Relaxed surfaces of Al4CuMn6Ni5 (R3m)

Miller indices refer to the conventional cell with roughly a = 4.1 Å, c = 40.6 Å. A slab's termination, or an adsorbate's site, needn't be the most stable one. Unless it was free, the lattice is the bulk crystal's, which may come from another functional.

A (1 0 -1 16) slab (20 Al, 5 Cu, 30 Mn and 25 Ni atoms, net moment 50.9 μB), relaxed in r2SCAN with the first 16 atoms held:
80
Lattice="4.1369 0 0 0 23.4123 0 0 0 22.7558" pbc="T T F"
Al 0 11.731 11.332
Mn 2.068 13.22 11.295
Mn 0 14.67 11.314
Ni 2.068 16.12 11.333
Al 0 17.62 11.281
Mn 0 20.499 11.348
Al 0 0.005 11.36
Ni 2.068 1.445 11.393
Mn 0 2.901 11.403
Ni 2.068 4.387 11.37
Mn 2.068 7.311 11.375
Mn 0 8.774 11.374
Cu 2.068 10.239 11.372
Ni 2.068 19.033 11.351
Ni 2.068 21.958 11.354
Al 0 5.776 11.475
Mn 2.068 7.381 7.004
Mn 2.068 1.348 7.139
Al 0 5.778 7.11
Mn 0 8.954 7.057
Al 0 11.868 7.069
Mn 0 2.822 7.187
Mn 0 14.698 7.152
Al 0 17.595 7.234
Mn 0 20.432 7.188
Al 0 23.179 7.244
Cu 2.068 4.315 7.323
Ni 2.068 10.387 7.33
Ni 2.068 13.169 7.359
Ni 2.068 16.247 7.359
Ni 2.068 18.96 7.402
Ni 2.068 21.926 7.399
Cu 0 7.348 9.229
Al 2.068 8.801 9.233
Mn 0 10.321 9.181
Al 2.068 14.729 9.2
Ni 0 1.405 9.304
Mn 0 4.339 9.274
Mn 2.068 5.876 9.274
Mn 2.068 11.794 9.287
Ni 0 13.237 9.273
Ni 0 16.129 9.298
Mn 2.068 17.583 9.339
Ni 0 19.049 9.305
Al 2.068 20.474 9.315
Ni 0 21.923 9.344
Mn 2.068 23.377 9.33
Al 2.068 2.789 9.385
Mn 2.068 0.009 13.36
Ni 0 1.448 13.404
Al 2.068 2.911 13.411
Ni 0 4.318 13.448
Mn 2.068 5.789 13.417
Ni 0 7.281 13.428
Mn 2.068 11.739 13.427
Al 2.068 14.641 13.44
Mn 0 16.159 13.418
Mn 2.068 17.669 13.402
Ni 0 19.079 13.432
Al 2.068 20.547 13.355
Ni 0 21.977 13.375
Mn 0 10.215 13.514
Cu 0 13.189 13.476
Al 2.068 8.645 13.584
Ni 2.068 1.394 15.304
Ni 2.068 4.388 15.341
Ni 2.068 22.052 15.301
Ni 2.068 7.093 15.407
Ni 2.068 10.283 15.369
Cu 2.068 16.185 15.44
Al 0 0.022 15.481
Mn 0 2.873 15.539
Al 0 5.771 15.489
Mn 0 20.674 15.496
Mn 0 8.643 15.641
Mn 2.068 13.11 15.624
Mn 0 14.66 15.621
Al 0 17.597 15.555
Mn 2.068 19.182 15.598
Al 0 11.536 15.754

A (11-20) slab (20 Al, 5 Cu, 30 Mn and 25 Ni atoms, net moment 50.1 μB), relaxed in r2SCAN:
80
Lattice="7.1653 0 0 2.3884 13.5292 0 0 0 22.5538" pbc="T T F"
Mn 2.352 0.764 6.914
Al 2.373 3.42 6.949
Mn 4.834 4.276 6.915
Mn 4.777 1.612 6.951
Mn 7.266 5.256 7.028
Al 9.434 13.315 6.997
Cu 7.178 2.524 7.103
Mn 2.402 8.439 7.139
Mn 4.691 11.698 7.111
Al 4.828 6.894 7.18
Al 7.127 10.146 7.194
Ni 2.537 5.871 7.295
Ni 7.116 12.62 7.301
Ni 7.125 7.707 7.361
Ni 4.823 9.266 7.393
Ni 2.286 10.935 7.355
Mn 5.926 0.808 9.135
Mn 1.201 1.631 9.119
Cu 3.596 2.502 9.128
Al 5.988 3.405 9.142
Mn 1.253 4.253 9.118
Mn 3.698 5.087 9.209
Ni 6.069 5.92 9.229
Al 1.265 6.839 9.222
Al 3.543 10.126 9.25
Ni 3.494 12.655 9.199
Al 5.87 13.401 9.171
Ni 3.626 7.598 9.258
Mn 5.99 8.452 9.32
Ni 8.352 9.292 9.267
Ni 5.907 10.956 9.261
Mn 8.29 11.779 9.275
Mn 2.328 0.819 11.277
Mn 4.755 1.678 11.277
Cu 7.197 2.479 11.277
Al 2.429 3.404 11.277
Mn 4.865 4.268 11.277
Mn 7.267 5.088 11.277
Ni 2.49 5.918 11.277
Al 4.851 6.837 11.277
Ni 7.245 7.578 11.277
Mn 2.411 8.436 11.277
Ni 4.743 9.318 11.277
Al 7.131 10.139 11.277
Ni 2.341 10.923 11.277
Mn 4.69 11.8 11.277
Ni 7.05 12.689 11.277
Al 9.47 13.381 11.277
Mn 5.99 8.452 13.233
Mn 3.698 5.087 13.344
Ni 6.069 5.92 13.324
Al 1.265 6.839 13.331
Ni 3.626 7.598 13.296
Ni 8.352 9.292 13.287
Al 3.543 10.126 13.304
Ni 5.907 10.956 13.293
Mn 8.29 11.779 13.279
Mn 5.926 0.808 13.419
Mn 1.201 1.631 13.435
Cu 3.596 2.502 13.426
Al 5.988 3.405 13.412
Mn 1.253 4.253 13.436
Ni 3.494 12.655 13.354
Al 5.87 13.401 13.383
Ni 7.125 7.707 15.193
Ni 4.823 9.266 15.161
Ni 2.286 10.935 15.199
Ni 2.537 5.871 15.259
Ni 7.116 12.62 15.253
Al 4.828 6.894 15.374
Mn 2.402 8.439 15.415
Al 7.127 10.146 15.36
Mn 4.691 11.698 15.443
Cu 7.178 2.524 15.451
Mn 7.266 5.256 15.526
Mn 2.352 0.764 15.64
Mn 4.777 1.612 15.603
Al 2.373 3.42 15.605
Mn 4.834 4.276 15.639
Al 9.434 13.315 15.557

A (0001) slab (8 Al, 2 Cu, 12 Mn and 10 Ni atoms, net moment 22.9 μB), relaxed in r2SCAN with the first 14 atoms held:
32
Lattice="4.1369 0 0 0 7.1653 0 0 0 27.8092" pbc="T T F"
Al 2.068 1.194 11.48
Al 0 4.777 11.48
Ni 0 0 12.239
Ni 2.068 3.583 12.239
Mn 0 2.388 13.089
Mn 2.068 5.971 13.089
Ni 2.068 1.194 13.928
Ni 0 4.777 13.928
Al 0 0 14.765
Al 2.068 3.583 14.765
Ni 0 2.388 15.571
Ni 2.068 5.971 15.571
Mn 2.068 1.194 16.404
Mn 0 4.777 16.404
Cu 0 7.131 7.463
Al 2.068 5.838 7.957
Al 0 2.407 8.101
Mn 2.068 1.094 8.839
Mn 0 4.816 8.914
Mn 2.068 3.568 9.596
Mn 0 0.002 9.871
Ni 2.068 5.933 10.548
Ni 0 2.419 10.584
Ni 2.068 3.61 17.319
Ni 0 7.135 17.284
Al 0 2.335 17.908
Al 2.068 6.034 18.036
Mn 0 4.7 18.917
Mn 2.068 1.335 19.221
Mn 0 7.028 19.869
Mn 2.068 3.888 19.981
Cu 0 2.405 20.348

A (11-23) slab (20 Al, 5 Cu, 30 Mn and 25 Ni atoms, net moment 50 μB), relaxed in r2SCAN with the first 30 atoms held:
80
Lattice="7.1653 0 0 -1.1942 13.6864 0 0 0 24.3754" pbc="T T F"
Al 3.583 9.699 10.337
Ni 5.971 10.495 10.459
Mn 1.194 11.319 10.585
Ni 3.583 12.194 10.719
Al 5.971 12.903 10.827
Mn 2.388 0.174 10.973
Mn 4.777 1.011 11.101
Cu 0 1.848 11.229
Al 2.388 2.733 11.365
Mn 4.777 3.614 11.499
Mn 0 4.427 11.624
Ni 2.388 5.24 11.748
Al 4.777 6.139 11.885
Ni 0 6.889 12
Mn 2.388 7.729 12.129
Ni 4.777 8.558 12.255
Al 0 9.386 12.382
Ni 2.388 10.183 12.504
Mn 4.777 11.006 12.63
Ni 0 11.882 12.763
Al 2.388 12.59 12.872
Mn 4.777 13.548 13.018
Mn 1.194 0.698 13.146
Cu 3.583 1.536 13.274
Al 5.971 2.421 13.409
Mn 1.194 3.301 13.544
Mn 3.583 4.114 13.668
Ni 5.971 4.927 13.793
Al 1.194 5.826 13.93
Ni 3.583 6.576 14.045
Al 2.24 3.378 7.178
Mn 4.715 4.167 7.208
Cu -0.121 2.704 7.297
Mn 0.017 5.247 7.453
Ni 2.439 5.789 7.83
Al 4.764 6.773 7.844
Mn 2.379 8.347 8.006
Ni -0.086 7.61 8.119
Al -0.005 10.038 8.297
Ni 4.828 9.124 8.358
Mn 4.747 11.587 8.484
Ni 2.347 10.788 8.573
Mn 6.073 0.499 8.719
Al 2.353 13.204 8.675
Ni 0.006 12.466 8.817
Mn 1.333 1.33 8.904
Cu 3.741 2.081 8.905
Al 5.933 3.089 9.357
Mn 1.169 3.952 9.43
Mn 3.613 4.682 9.575
Ni 5.979 5.568 9.742
Al 1.196 6.477 9.856
Ni 3.577 7.19 9.994
Mn 5.962 8.033 10.166
Ni 1.191 8.88 10.243
Mn 5.971 7.425 14.1
Ni 1.198 8.244 14.265
Al 3.587 9.062 14.38
Ni 5.974 9.876 14.511
Mn 1.196 10.696 14.613
Ni 3.575 11.549 14.743
Al 5.927 12.264 14.898
Mn 1.152 13.198 15.046
Mn 4.671 0.328 15.368
Cu -0.078 1.207 15.434
Al 2.269 2.11 15.558
Mn 4.76 2.936 15.738
Ni 2.468 4.59 15.696
Mn 0.042 3.909 15.817
Ni -0.062 6.394 15.93
Al 4.787 5.573 15.978
Ni 4.827 7.966 16.134
Mn 2.39 7.084 16.257
Al 0.005 8.803 16.445
Ni 2.371 9.56 16.375
Mn 4.774 10.357 16.738
Ni 0.058 11.306 16.68
Al 2.446 11.863 16.977
Mn 1.544 0.037 17.295
Mn 4.976 12.955 17.258
